Relaxed structures from a DFT study of H at the Σ9 (114)[1-10] symmetric tilt grain boundary in fcc Rh

They can include metastable forms and reference structures, such as a clean host or a free molecule. Learned potentials proposed many of the starting structures, and made any amorphous part.

A periodic cell (HRh216), relaxed in r2SCAN with the first 32 atoms held:
217
Lattice="10.7498 0 0 5.3749 11.4019 0 0 0 24.5042" pbc="T T T"
Rh 3.359 2.843 0.064
Rh 6.047 2.843 0.064
Rh 8.734 2.843 0.064
Rh 11.422 2.843 0.064
Rh 6.047 10.683 0.658
Rh 8.734 10.683 0.658
Rh 11.422 10.683 0.658
Rh 14.109 10.683 0.658
Rh 3.359 6.33 1.08
Rh 6.047 6.33 1.08
Rh 8.734 6.33 1.08
Rh 11.422 6.33 1.08
Rh 2.016 1.375 1.727
Rh 4.703 1.375 1.727
Rh 7.39 1.375 1.727
Rh 10.078 1.375 1.727
Rh 3.359 7.076 22.777
Rh 6.047 7.076 22.777
Rh 8.734 7.076 22.777
Rh 11.422 7.076 22.777
Rh 2.016 0.629 23.424
Rh 4.703 0.629 23.424
Rh 7.39 0.629 23.424
Rh 10.078 0.629 23.424
Rh 4.703 4.982 23.847
Rh 7.39 4.982 23.847
Rh 10.078 4.982 23.847
Rh 12.766 4.982 23.847
Rh 4.703 8.544 24.44
Rh 7.39 8.544 24.44
Rh 10.078 8.544 24.44
Rh 12.766 8.544 24.44
Rh 2.014 4.123 2.224
Rh 4.702 4.122 2.224
Rh 7.389 4.122 2.225
Rh 10.077 4.122 2.223
Rh 6.046 8.625 2.239
Rh 8.733 8.624 2.239
Rh 11.42 8.624 2.239
Rh 14.108 8.624 2.239
Rh 6.047 11.063 3.197
Rh 8.736 11.062 3.196
Rh 11.422 11.061 3.195
Rh 14.108 11.062 3.196
Rh 4.703 6.622 3.373
Rh 7.391 6.622 3.373
Rh 10.078 6.622 3.373
Rh 12.765 6.622 3.373
Rh 3.359 2.268 3.841
Rh 6.047 2.267 3.842
Rh 8.734 2.268 3.841
Rh 11.422 2.269 3.841
Rh 4.702 9.167 4.441
Rh 7.391 9.167 4.441
Rh 10.078 9.166 4.442
Rh 12.765 9.166 4.442
Rh 3.359 4.726 4.649
Rh 6.046 4.726 4.65
Rh 8.734 4.726 4.649
Rh 11.421 4.727 4.649
Rh 2.016 0.379 5.324
Rh 4.705 0.378 5.324
Rh 7.389 0.378 5.324
Rh 10.078 0.379 5.324
Rh 6.047 7.227 5.624
Rh 8.734 7.226 5.625
Rh 11.422 7.226 5.627
Rh 14.109 7.226 5.625
Rh 2.016 2.853 6.121
Rh 4.704 2.851 6.122
Rh 7.39 2.85 6.123
Rh 10.078 2.853 6.121
Rh 6.047 9.877 6.623
Rh 8.734 9.878 6.625
Rh 11.421 9.877 6.625
Rh 14.109 9.878 6.625
Rh 4.703 5.324 6.921
Rh 7.39 5.324 6.921
Rh 10.077 5.325 6.923
Rh 12.765 5.325 6.922
Rh 0.672 0.974 7.59
Rh 3.363 0.976 7.591
Rh 6.047 0.975 7.597
Rh 8.732 0.976 7.591
Rh 4.703 7.936 7.808
Rh 7.391 7.936 7.808
Rh 10.078 7.938 7.81
Rh 12.765 7.938 7.81
Rh 3.364 3.442 8.4
Rh 6.047 3.435 8.406
Rh 8.73 3.441 8.4
Rh 11.422 3.445 8.397
Rh 7.391 10.473 8.876
Rh 10.078 10.483 8.878
Rh 12.765 10.483 8.878
Rh 15.452 10.473 8.876
Rh 3.36 6.041 9.054
Rh 6.047 6.036 9.052
Rh 8.733 6.041 9.054
Rh 11.421 6.043 9.056
Rh 2.058 1.591 9.963
Rh 4.71 1.58 10.03
Rh 7.385 1.58 10.03
Rh 10.037 1.591 9.965
Rh 6.048 8.467 10.008
Rh 8.736 8.479 10.014
Rh 11.422 8.48 10.015
Rh 14.109 8.479 10.014
Rh 4.703 4.325 10.526
Rh 7.391 4.325 10.526
Rh 10.076 4.332 10.526
Rh 12.768 4.332 10.526
H 0.674 1.363 11.107
Rh 6.047 10.728 11.202
Rh 8.742 10.774 11.174
Rh 11.422 10.778 11.172
Rh 14.101 10.774 11.174
Rh 3.36 6.42 11.596
Rh 6.046 6.416 11.594
Rh 8.733 6.42 11.596
Rh 11.421 6.421 11.599
Rh 3.366 2.863 12.197
Rh 6.046 2.858 12.192
Rh 8.726 2.863 12.197
Rh 11.421 2.888 12.221
Rh 4.702 8.555 12.321
Rh 7.39 8.555 12.321
Rh 10.077 8.558 12.319
Rh 12.765 8.558 12.319
Rh 2.023 0.715 12.932
Rh 4.703 0.72 12.915
Rh 7.389 0.72 12.915
Rh 10.069 0.715 12.932
Rh 4.703 5.076 13.337
Rh 7.39 5.076 13.337
Rh 10.075 5.082 13.342
Rh 12.767 5.082 13.342
Rh 6.046 10.021 13.99
Rh 8.734 10.026 13.983
Rh 11.421 10.027 13.981
Rh 14.108 10.027 13.983
Rh 2.02 2.784 14.504
Rh 4.704 2.78 14.498
Rh 7.389 2.78 14.498
Rh 10.074 2.784 14.505
Rh 6.047 7.277 14.48
Rh 8.734 7.284 14.482
Rh 11.422 7.281 14.48
Rh 14.111 7.284 14.482
Rh 2.016 0.34 15.459
Rh 4.704 0.34 15.454
Rh 7.39 0.34 15.454
Rh 10.078 0.34 15.459
Rh 3.361 4.784 15.631
Rh 6.047 4.782 15.63
Rh 8.733 4.784 15.631
Rh 11.422 4.783 15.632
Rh 4.703 9.135 16.103
Rh 7.392 9.135 16.103
Rh 10.079 9.135 16.099
Rh 12.765 9.135 16.099
Rh 3.361 2.237 16.702
Rh 6.047 2.237 16.701
Rh 8.732 2.237 16.702
Rh 11.421 2.237 16.703
Rh 4.702 6.678 16.907
Rh 7.389 6.678 16.907
Rh 10.077 6.679 16.907
Rh 12.764 6.679 16.907
Rh 6.046 11.024 17.585
Rh 8.734 11.024 17.585
Rh 11.421 11.023 17.584
Rh 14.107 11.024 17.585
Rh 2.016 4.179 17.882
Rh 4.704 4.179 17.882
Rh 7.39 4.179 17.882
Rh 10.078 4.179 17.882
Rh 6.046 8.553 18.383
Rh 8.734 8.552 18.382
Rh 11.421 8.552 18.382
Rh 14.108 8.552 18.382
Rh 2.015 1.523 18.883
Rh 4.703 1.523 18.883
Rh 7.389 1.523 18.883
Rh 10.077 1.523 18.883
Rh 3.36 6.08 19.18
Rh 6.047 6.08 19.18
Rh 8.734 6.08 19.18
Rh 11.422 6.08 19.18
Rh 7.391 10.426 19.858
Rh 10.079 10.426 19.858
Rh 12.766 10.426 19.858
Rh 15.453 10.426 19.858
Rh 3.359 3.464 20.063
Rh 6.046 3.464 20.063
Rh 8.734 3.464 20.063
Rh 11.421 3.464 20.063
Rh 4.702 7.968 20.662
Rh 7.389 7.968 20.662
Rh 10.077 7.968 20.663
Rh 12.764 7.968 20.662
Rh 0.671 0.92 21.133
Rh 3.359 0.92 21.133
Rh 6.046 0.92 21.134
Rh 8.734 0.92 21.134
Rh 4.702 5.361 21.309
Rh 7.39 5.361 21.309
Rh 10.077 5.361 21.309
Rh 12.765 5.361 21.309
Rh 2.015 2.923 22.266
Rh 4.702 2.923 22.266
Rh 7.39 2.924 22.266
Rh 10.077 2.923 22.266
Rh 6.046 9.823 22.283
Rh 8.733 9.822 22.284
Rh 11.42 9.822 22.283
Rh 14.108 9.822 22.284

A periodic cell (HRh216), relaxed in r2SCAN with the first 32 atoms held:
217
Lattice="10.7498 0 0 5.3749 11.4019 0 0 0 24.5042" pbc="T T T"
Rh 3.359 2.843 0.064
Rh 6.047 2.843 0.064
Rh 8.734 2.843 0.064
Rh 11.422 2.843 0.064
Rh 6.047 10.683 0.658
Rh 8.734 10.683 0.658
Rh 11.422 10.683 0.658
Rh 14.109 10.683 0.658
Rh 3.359 6.33 1.08
Rh 6.047 6.33 1.08
Rh 8.734 6.33 1.08
Rh 11.422 6.33 1.08
Rh 2.016 1.375 1.727
Rh 4.703 1.375 1.727
Rh 7.39 1.375 1.727
Rh 10.078 1.375 1.727
Rh 3.359 7.076 22.777
Rh 6.047 7.076 22.777
Rh 8.734 7.076 22.777
Rh 11.422 7.076 22.777
Rh 2.016 0.629 23.424
Rh 4.703 0.629 23.424
Rh 7.39 0.629 23.424
Rh 10.078 0.629 23.424
Rh 4.703 4.982 23.847
Rh 7.39 4.982 23.847
Rh 10.078 4.982 23.847
Rh 12.766 4.982 23.847
Rh 4.703 8.544 24.44
Rh 7.39 8.544 24.44
Rh 10.078 8.544 24.44
Rh 12.766 8.544 24.44
Rh 2.014 4.122 2.224
Rh 4.702 4.122 2.225
Rh 7.39 4.122 2.225
Rh 10.077 4.122 2.224
Rh 6.046 8.624 2.239
Rh 8.733 8.624 2.239
Rh 11.421 8.624 2.239
Rh 14.108 8.624 2.239
Rh 6.047 11.062 3.197
Rh 8.736 11.062 3.197
Rh 11.422 11.061 3.197
Rh 14.108 11.062 3.197
Rh 4.703 6.622 3.373
Rh 7.391 6.622 3.373
Rh 10.078 6.622 3.373
Rh 12.765 6.622 3.373
Rh 3.36 2.267 3.842
Rh 6.047 2.266 3.844
Rh 8.734 2.267 3.842
Rh 11.422 2.268 3.841
Rh 4.703 9.166 4.441
Rh 7.39 9.165 4.441
Rh 10.078 9.165 4.443
Rh 12.765 9.165 4.443
Rh 3.359 4.726 4.65
Rh 8.733 4.726 4.65
Rh 6.046 4.725 4.65
Rh 11.421 4.726 4.65
Rh 2.017 0.378 5.324
Rh 4.704 0.377 5.327
Rh 7.39 0.377 5.327
Rh 10.077 0.378 5.324
Rh 6.047 7.224 5.626
Rh 8.734 7.224 5.626
Rh 11.422 7.225 5.626
Rh 14.109 7.225 5.626
Rh 4.704 2.849 6.123
Rh 7.39 2.849 6.123
Rh 2.018 2.85 6.123
Rh 10.076 2.85 6.123
Rh 6.047 9.874 6.622
Rh 8.735 9.876 6.624
Rh 11.422 9.878 6.627
Rh 14.108 9.876 6.624
Rh 4.704 5.322 6.923
Rh 7.39 5.322 6.923
Rh 10.077 5.324 6.924
Rh 12.766 5.324 6.924
Rh 0.672 0.967 7.583
Rh 3.36 0.975 7.597
Rh 6.047 0.975 7.6
Rh 8.735 0.974 7.597
Rh 4.703 7.936 7.809
Rh 7.391 7.936 7.809
Rh 10.078 7.938 7.81
Rh 12.766 7.938 7.81
Rh 3.372 3.436 8.402
Rh 6.047 3.434 8.409
Rh 8.723 3.436 8.403
Rh 11.422 3.451 8.379
Rh 7.39 10.471 8.874
Rh 10.078 10.482 8.88
Rh 12.765 10.482 8.88
Rh 15.453 10.471 8.874
Rh 3.36 6.04 9.055
Rh 6.047 6.039 9.055
Rh 8.733 6.04 9.055
Rh 11.421 6.048 9.057
Rh 2.06 1.53 10.02
Rh 10.036 1.53 10.021
Rh 4.713 1.584 10.028
Rh 7.383 1.584 10.028
Rh 6.048 8.473 10.013
Rh 8.736 8.476 10.014
Rh 11.422 8.482 10.014
Rh 14.109 8.476 10.014
H 11.422 2.696 10.229
Rh 4.704 4.327 10.529
Rh 7.39 4.327 10.529
Rh 10.064 4.345 10.539
Rh 12.78 4.344 10.539
Rh 6.047 10.763 11.18
Rh 8.735 10.768 11.178
Rh 11.422 10.775 11.174
Rh 14.109 10.768 11.178
Rh 3.36 6.422 11.599
Rh 6.046 6.42 11.597
Rh 8.733 6.423 11.599
Rh 11.421 6.427 11.6
Rh 3.369 2.861 12.201
Rh 6.046 2.857 12.192
Rh 8.723 2.86 12.201
Rh 11.421 2.877 12.231
Rh 4.703 8.558 12.319
Rh 7.389 8.558 12.319
Rh 10.077 8.56 12.319
Rh 12.765 8.56 12.319
Rh 2.016 0.721 12.914
Rh 4.703 0.719 12.913
Rh 7.389 0.719 12.913
Rh 10.076 0.721 12.915
Rh 4.704 5.077 13.338
Rh 7.389 5.077 13.338
Rh 10.076 5.083 13.344
Rh 12.767 5.083 13.344
Rh 6.046 10.03 13.982
Rh 8.732 10.03 13.981
Rh 11.421 10.029 13.98
Rh 14.109 10.03 13.981
Rh 2.02 2.782 14.503
Rh 4.705 2.78 14.498
Rh 7.389 2.78 14.498
Rh 10.074 2.782 14.503
Rh 6.047 7.282 14.479
Rh 8.734 7.284 14.48
Rh 11.422 7.283 14.481
Rh 14.11 7.284 14.48
Rh 2.016 0.343 15.453
Rh 4.703 0.341 15.453
Rh 7.39 0.341 15.453
Rh 10.078 0.343 15.453
Rh 3.361 4.784 15.632
Rh 6.047 4.784 15.631
Rh 8.733 4.784 15.632
Rh 11.422 4.783 15.632
Rh 4.704 9.138 16.099
Rh 7.391 9.137 16.099
Rh 10.078 9.136 16.098
Rh 12.766 9.136 16.098
Rh 3.361 2.238 16.701
Rh 6.047 2.238 16.7
Rh 8.733 2.238 16.701
Rh 11.421 2.237 16.702
Rh 4.702 6.68 16.906
Rh 7.389 6.68 16.906
Rh 10.077 6.679 16.907
Rh 12.764 6.679 16.907
Rh 6.046 11.025 17.583
Rh 8.734 11.025 17.582
Rh 11.421 11.024 17.582
Rh 14.108 11.025 17.582
Rh 2.016 4.179 17.882
Rh 4.704 4.18 17.882
Rh 7.39 4.179 17.882
Rh 10.078 4.179 17.882
Rh 6.046 8.553 18.381
Rh 8.734 8.553 18.38
Rh 11.421 8.553 18.38
Rh 14.109 8.553 18.38
Rh 2.015 1.523 18.882
Rh 4.703 1.523 18.883
Rh 7.389 1.523 18.883
Rh 10.077 1.523 18.882
Rh 3.359 6.081 19.179
Rh 6.047 6.081 19.179
Rh 8.734 6.081 19.179
Rh 11.422 6.081 19.18
Rh 7.391 10.427 19.856
Rh 10.078 10.426 19.856
Rh 12.766 10.426 19.856
Rh 15.453 10.427 19.856
Rh 3.359 3.465 20.063
Rh 6.046 3.465 20.063
Rh 8.734 3.465 20.063
Rh 11.421 3.465 20.063
Rh 4.702 7.969 20.662
Rh 7.389 7.969 20.662
Rh 10.077 7.969 20.662
Rh 12.764 7.969 20.662
Rh 0.671 0.92 21.133
Rh 3.359 0.92 21.133
Rh 6.046 0.92 21.134
Rh 8.733 0.92 21.133
Rh 4.702 5.361 21.308
Rh 7.39 5.361 21.308
Rh 10.077 5.361 21.308
Rh 12.765 5.361 21.308
Rh 2.015 2.924 22.266
Rh 4.702 2.924 22.266
Rh 7.39 2.924 22.266
Rh 10.077 2.924 22.266
Rh 6.046 9.822 22.283
Rh 8.733 9.822 22.283
Rh 11.42 9.822 22.283
Rh 14.108 9.823 22.283

A periodic cell (HRh216), relaxed in r2SCAN with the first 32 atoms held:
217
Lattice="10.7498 0 0 5.3749 11.4019 0 0 0 24.5042" pbc="T T T"
Rh 3.359 2.843 0.064
Rh 6.047 2.843 0.064
Rh 8.734 2.843 0.064
Rh 11.422 2.843 0.064
Rh 6.047 10.683 0.658
Rh 8.734 10.683 0.658
Rh 11.422 10.683 0.658
Rh 14.109 10.683 0.658
Rh 3.359 6.33 1.08
Rh 6.047 6.33 1.08
Rh 8.734 6.33 1.08
Rh 11.422 6.33 1.08
Rh 2.016 1.375 1.727
Rh 4.703 1.375 1.727
Rh 7.39 1.375 1.727
Rh 10.078 1.375 1.727
Rh 3.359 7.076 22.777
Rh 6.047 7.076 22.777
Rh 8.734 7.076 22.777
Rh 11.422 7.076 22.777
Rh 2.016 0.629 23.424
Rh 4.703 0.629 23.424
Rh 7.39 0.629 23.424
Rh 10.078 0.629 23.424
Rh 4.703 4.982 23.847
Rh 7.39 4.982 23.847
Rh 10.078 4.982 23.847
Rh 12.766 4.982 23.847
Rh 4.703 8.544 24.44
Rh 7.39 8.544 24.44
Rh 10.078 8.544 24.44
Rh 12.766 8.544 24.44
Rh 2.015 4.123 2.224
Rh 4.702 4.122 2.225
Rh 7.389 4.122 2.226
Rh 10.077 4.122 2.224
Rh 6.046 8.625 2.239
Rh 8.733 8.624 2.239
Rh 11.42 8.624 2.238
Rh 14.108 8.624 2.239
Rh 6.047 11.062 3.197
Rh 8.735 11.062 3.197
Rh 11.422 11.061 3.197
Rh 14.108 11.062 3.197
Rh 4.703 6.623 3.373
Rh 7.39 6.623 3.373
Rh 10.078 6.622 3.373
Rh 12.765 6.622 3.374
Rh 3.359 2.268 3.841
Rh 6.047 2.266 3.843
Rh 8.734 2.267 3.841
Rh 11.422 2.268 3.841
Rh 4.702 9.166 4.441
Rh 7.391 9.166 4.441
Rh 10.078 9.165 4.444
Rh 12.765 9.165 4.443
Rh 3.359 4.726 4.649
Rh 6.046 4.725 4.65
Rh 8.733 4.726 4.649
Rh 11.421 4.726 4.649
Rh 2.018 0.378 5.325
Rh 4.705 0.377 5.326
Rh 7.389 0.377 5.326
Rh 10.076 0.378 5.325
Rh 6.047 7.225 5.625
Rh 8.734 7.225 5.627
Rh 11.422 7.225 5.628
Rh 14.109 7.225 5.626
Rh 4.704 2.85 6.123
Rh 7.39 2.85 6.123
Rh 2.017 2.852 6.123
Rh 10.077 2.852 6.123
Rh 6.047 9.873 6.619
Rh 8.734 9.878 6.627
Rh 11.422 9.875 6.626
Rh 14.109 9.878 6.627
Rh 4.703 5.322 6.922
Rh 7.39 5.322 6.922
Rh 10.077 5.324 6.922
Rh 12.766 5.324 6.922
Rh 0.672 0.979 7.574
Rh 3.368 0.977 7.594
Rh 6.047 0.972 7.599
Rh 8.727 0.977 7.594
Rh 4.704 7.936 7.811
Rh 7.39 7.936 7.812
Rh 10.078 7.937 7.811
Rh 12.766 7.937 7.811
Rh 3.361 3.437 8.403
Rh 6.047 3.431 8.406
Rh 8.733 3.437 8.403
Rh 11.422 3.451 8.397
Rh 7.402 10.464 8.875
Rh 10.078 10.48 8.881
Rh 12.765 10.48 8.881
Rh 15.441 10.464 8.875
Rh 3.36 6.039 9.054
Rh 6.047 6.031 9.051
Rh 8.733 6.039 9.054
Rh 11.422 6.044 9.056
H 0.673 0.49 9.731
Rh 2.058 1.629 10.039
Rh 4.711 1.573 10.027
Rh 7.385 1.573 10.028
Rh 10.038 1.628 10.039
Rh 6.048 8.455 10.016
Rh 8.736 8.474 10.019
Rh 11.422 8.479 10.017
Rh 14.109 8.474 10.019
Rh 4.704 4.321 10.526
Rh 7.39 4.321 10.526
Rh 10.079 4.332 10.528
Rh 12.765 4.332 10.528
Rh 6.047 10.71 11.232
Rh 8.748 10.764 11.186
Rh 11.422 10.778 11.175
Rh 14.096 10.764 11.186
Rh 3.359 6.414 11.595
Rh 6.046 6.408 11.595
Rh 8.734 6.414 11.595
Rh 11.421 6.421 11.599
Rh 3.358 2.865 12.199
Rh 6.046 2.861 12.194
Rh 8.735 2.864 12.199
Rh 11.421 2.869 12.202
Rh 4.702 8.543 12.33
Rh 7.39 8.543 12.33
Rh 10.077 8.554 12.323
Rh 12.765 8.554 12.323
Rh 2.018 0.724 12.916
Rh 4.703 0.724 12.915
Rh 7.389 0.724 12.915
Rh 10.074 0.724 12.916
Rh 4.703 5.075 13.339
Rh 7.39 5.075 13.339
Rh 10.078 5.077 13.339
Rh 12.765 5.077 13.34
Rh 6.046 10.028 13.985
Rh 8.734 10.03 13.979
Rh 11.421 10.029 13.979
Rh 14.107 10.03 13.979
Rh 2.017 2.78 14.498
Rh 4.704 2.78 14.499
Rh 7.389 2.78 14.498
Rh 10.077 2.78 14.499
Rh 6.047 7.279 14.489
Rh 8.734 7.282 14.482
Rh 11.422 7.281 14.48
Rh 14.11 7.282 14.482
Rh 2.016 0.342 15.453
Rh 4.703 0.341 15.453
Rh 7.39 0.341 15.453
Rh 10.078 0.342 15.453
Rh 3.359 4.783 15.631
Rh 6.047 4.782 15.632
Rh 8.735 4.783 15.631
Rh 11.422 4.783 15.631
Rh 4.703 9.137 16.1
Rh 7.392 9.137 16.1
Rh 10.079 9.137 16.098
Rh 12.766 9.137 16.098
Rh 3.36 2.238 16.7
Rh 6.047 2.237 16.701
Rh 8.734 2.238 16.7
Rh 11.422 2.238 16.7
Rh 4.702 6.679 16.907
Rh 7.39 6.679 16.907
Rh 10.077 6.679 16.907
Rh 12.764 6.679 16.907
Rh 6.046 11.024 17.582
Rh 8.734 11.024 17.582
Rh 11.421 11.024 17.582
Rh 14.108 11.024 17.582
Rh 2.016 4.179 17.882
Rh 4.703 4.179 17.882
Rh 7.391 4.179 17.882
Rh 10.078 4.179 17.882
Rh 6.047 8.553 18.381
Rh 8.734 8.553 18.381
Rh 11.421 8.553 18.38
Rh 14.108 8.553 18.381
Rh 2.015 1.523 18.881
Rh 4.702 1.523 18.882
Rh 7.39 1.523 18.882
Rh 10.077 1.523 18.882
Rh 3.359 6.081 19.18
Rh 6.047 6.081 19.18
Rh 8.734 6.081 19.18
Rh 11.422 6.081 19.18
Rh 7.391 10.426 19.856
Rh 10.078 10.426 19.856
Rh 12.766 10.426 19.856
Rh 15.453 10.426 19.856
Rh 3.359 3.464 20.063
Rh 6.046 3.464 20.063
Rh 8.734 3.465 20.063
Rh 11.421 3.464 20.063
Rh 4.702 7.969 20.662
Rh 7.389 7.969 20.662
Rh 10.076 7.969 20.662
Rh 12.764 7.969 20.662
Rh 0.671 0.92 21.133
Rh 3.359 0.92 21.133
Rh 6.046 0.92 21.133
Rh 8.734 0.92 21.133
Rh 4.702 5.361 21.308
Rh 7.39 5.361 21.308
Rh 10.078 5.361 21.309
Rh 12.765 5.361 21.309
Rh 2.015 2.923 22.266
Rh 4.702 2.923 22.266
Rh 7.39 2.923 22.266
Rh 10.077 2.923 22.266
Rh 6.046 9.823 22.283
Rh 8.733 9.822 22.283
Rh 11.42 9.823 22.282
Rh 14.108 9.822 22.283

A periodic cell (HRh216), relaxed in r2SCAN with the first 32 atoms held:
217
Lattice="10.7498 0 0 5.3749 11.4019 0 0 0 24.5042" pbc="T T T"
Rh 3.359 2.843 0.064
Rh 6.047 2.843 0.064
Rh 8.734 2.843 0.064
Rh 11.422 2.843 0.064
Rh 6.047 10.683 0.658
Rh 8.734 10.683 0.658
Rh 11.422 10.683 0.658
Rh 14.109 10.683 0.658
Rh 3.359 6.33 1.08
Rh 6.047 6.33 1.08
Rh 8.734 6.33 1.08
Rh 11.422 6.33 1.08
Rh 2.016 1.375 1.727
Rh 4.703 1.375 1.727
Rh 7.39 1.375 1.727
Rh 10.078 1.375 1.727
Rh 3.359 7.076 22.777
Rh 6.047 7.076 22.777
Rh 8.734 7.076 22.777
Rh 11.422 7.076 22.777
Rh 2.016 0.629 23.424
Rh 4.703 0.629 23.424
Rh 7.39 0.629 23.424
Rh 10.078 0.629 23.424
Rh 4.703 4.982 23.847
Rh 7.39 4.982 23.847
Rh 10.078 4.982 23.847
Rh 12.766 4.982 23.847
Rh 4.703 8.544 24.44
Rh 7.39 8.544 24.44
Rh 10.078 8.544 24.44
Rh 12.766 8.544 24.44
Rh 2.015 4.123 2.222
Rh 4.702 4.122 2.225
Rh 7.389 4.121 2.225
Rh 10.077 4.122 2.222
Rh 6.046 8.624 2.238
Rh 8.733 8.624 2.24
Rh 11.421 8.625 2.24
Rh 14.108 8.624 2.24
Rh 6.047 11.06 3.193
Rh 8.738 11.06 3.196
Rh 11.422 11.062 3.199
Rh 14.106 11.06 3.195
Rh 4.703 6.622 3.373
Rh 7.39 6.622 3.373
Rh 10.078 6.621 3.373
Rh 12.765 6.621 3.373
Rh 3.361 2.267 3.84
Rh 6.047 2.266 3.842
Rh 8.733 2.267 3.84
Rh 11.422 2.267 3.839
Rh 4.703 9.164 4.442
Rh 7.39 9.164 4.442
Rh 10.077 9.165 4.444
Rh 12.765 9.165 4.444
Rh 3.36 4.726 4.648
Rh 6.046 4.723 4.648
Rh 8.732 4.726 4.648
Rh 11.421 4.725 4.648
Rh 2.023 0.374 5.316
Rh 4.706 0.375 5.328
Rh 7.388 0.375 5.328
Rh 10.071 0.374 5.316
Rh 6.047 7.221 5.627
Rh 8.734 7.224 5.626
Rh 11.422 7.227 5.625
Rh 14.109 7.224 5.626
Rh 4.705 2.849 6.123
Rh 7.389 2.849 6.123
Rh 2.023 2.85 6.118
Rh 10.071 2.85 6.118
Rh 6.047 9.869 6.624
Rh 8.733 9.876 6.629
Rh 11.422 9.876 6.629
Rh 14.11 9.876 6.629
Rh 4.704 5.321 6.924
Rh 7.389 5.321 6.923
Rh 10.073 5.327 6.918
Rh 12.77 5.327 6.918
Rh 0.672 0.95 7.532
Rh 3.363 0.971 7.598
Rh 6.047 0.972 7.603
Rh 8.731 0.971 7.598
Rh 4.704 7.934 7.811
Rh 7.39 7.934 7.811
Rh 10.077 7.936 7.811
Rh 12.767 7.936 7.811
Rh 3.366 3.429 8.407
Rh 6.047 3.431 8.407
Rh 8.728 3.43 8.406
Rh 11.422 3.491 8.363
Rh 7.391 10.475 8.888
Rh 10.076 10.479 8.884
Rh 12.767 10.479 8.884
Rh 15.452 10.475 8.887
Rh 3.359 6.035 9.054
Rh 6.047 6.034 9.055
Rh 8.734 6.035 9.054
Rh 11.421 6.046 9.056
H 11.422 1.842 9.151
Rh 4.72 1.581 10.016
Rh 7.377 1.581 10.015
Rh 6.048 8.466 10.015
Rh 8.736 8.469 10.017
Rh 11.423 8.479 10.017
Rh 14.109 8.47 10.016
Rh 2.088 1.536 10.176
Rh 10.008 1.536 10.176
Rh 4.703 4.32 10.526
Rh 7.392 4.32 10.526
Rh 10.078 4.326 10.532
Rh 12.767 4.326 10.532
Rh 6.047 10.739 11.2
Rh 8.742 10.747 11.193
Rh 14.101 10.748 11.193
Rh 11.422 10.771 11.179
Rh 3.359 6.413 11.594
Rh 6.046 6.411 11.595
Rh 8.734 6.412 11.594
Rh 11.421 6.416 11.593
Rh 3.362 2.878 12.214
Rh 6.046 2.866 12.199
Rh 8.73 2.877 12.214
Rh 11.421 2.878 12.217
Rh 4.702 8.546 12.326
Rh 7.39 8.546 12.326
Rh 10.078 8.548 12.326
Rh 12.764 8.548 12.326
Rh 2.018 0.726 12.917
Rh 4.704 0.727 12.91
Rh 7.388 0.727 12.91
Rh 10.075 0.726 12.917
Rh 4.703 5.08 13.343
Rh 7.39 5.08 13.343
Rh 10.079 5.084 13.346
Rh 12.764 5.084 13.346
Rh 6.046 10.033 13.981
Rh 8.733 10.032 13.98
Rh 11.421 10.032 13.977
Rh 14.109 10.031 13.98
Rh 2.017 2.783 14.508
Rh 4.706 2.783 14.503
Rh 7.388 2.783 14.503
Rh 10.077 2.784 14.508
Rh 6.048 7.288 14.486
Rh 8.735 7.285 14.485
Rh 11.422 7.282 14.486
Rh 14.11 7.285 14.486
Rh 2.016 0.345 15.456
Rh 4.703 0.344 15.451
Rh 7.39 0.343 15.451
Rh 10.078 0.345 15.456
Rh 3.36 4.786 15.634
Rh 6.047 4.786 15.634
Rh 8.734 4.786 15.634
Rh 11.422 4.786 15.637
Rh 4.704 9.14 16.099
Rh 7.391 9.14 16.099
Rh 10.079 9.139 16.097
Rh 12.766 9.139 16.097
Rh 3.361 2.239 16.704
Rh 6.047 2.238 16.706
Rh 8.733 2.239 16.704
Rh 11.422 2.239 16.704
Rh 4.702 6.682 16.908
Rh 7.389 6.682 16.908
Rh 10.077 6.681 16.91
Rh 12.765 6.681 16.91
Rh 6.046 11.025 17.585
Rh 8.735 11.025 17.583
Rh 11.421 11.026 17.582
Rh 14.107 11.025 17.584
Rh 2.016 4.181 17.884
Rh 4.704 4.181 17.884
Rh 7.39 4.181 17.884
Rh 10.077 4.181 17.884
Rh 6.047 8.555 18.382
Rh 8.734 8.554 18.381
Rh 11.421 8.554 18.381
Rh 14.109 8.555 18.381
Rh 2.015 1.524 18.884
Rh 4.702 1.523 18.884
Rh 7.39 1.523 18.885
Rh 10.077 1.524 18.884
Rh 3.36 6.082 19.181
Rh 6.047 6.083 19.181
Rh 8.734 6.082 19.181
Rh 11.422 6.082 19.181
Rh 7.391 10.427 19.857
Rh 10.079 10.427 19.856
Rh 12.766 10.427 19.856
Rh 15.453 10.427 19.857
Rh 3.359 3.465 20.064
Rh 6.046 3.465 20.064
Rh 8.733 3.465 20.064
Rh 11.421 3.465 20.064
Rh 4.702 7.97 20.662
Rh 7.389 7.97 20.662
Rh 10.077 7.97 20.663
Rh 12.764 7.97 20.662
Rh 0.671 0.92 21.134
Rh 3.359 0.92 21.134
Rh 6.046 0.92 21.135
Rh 8.733 0.92 21.134
Rh 4.702 5.361 21.309
Rh 7.39 5.361 21.309
Rh 10.077 5.361 21.309
Rh 12.765 5.361 21.309
Rh 2.015 2.924 22.266
Rh 4.703 2.924 22.266
Rh 7.39 2.924 22.266
Rh 10.077 2.924 22.266
Rh 6.046 9.823 22.284
Rh 8.733 9.823 22.283
Rh 11.42 9.823 22.283
Rh 14.108 9.823 22.283
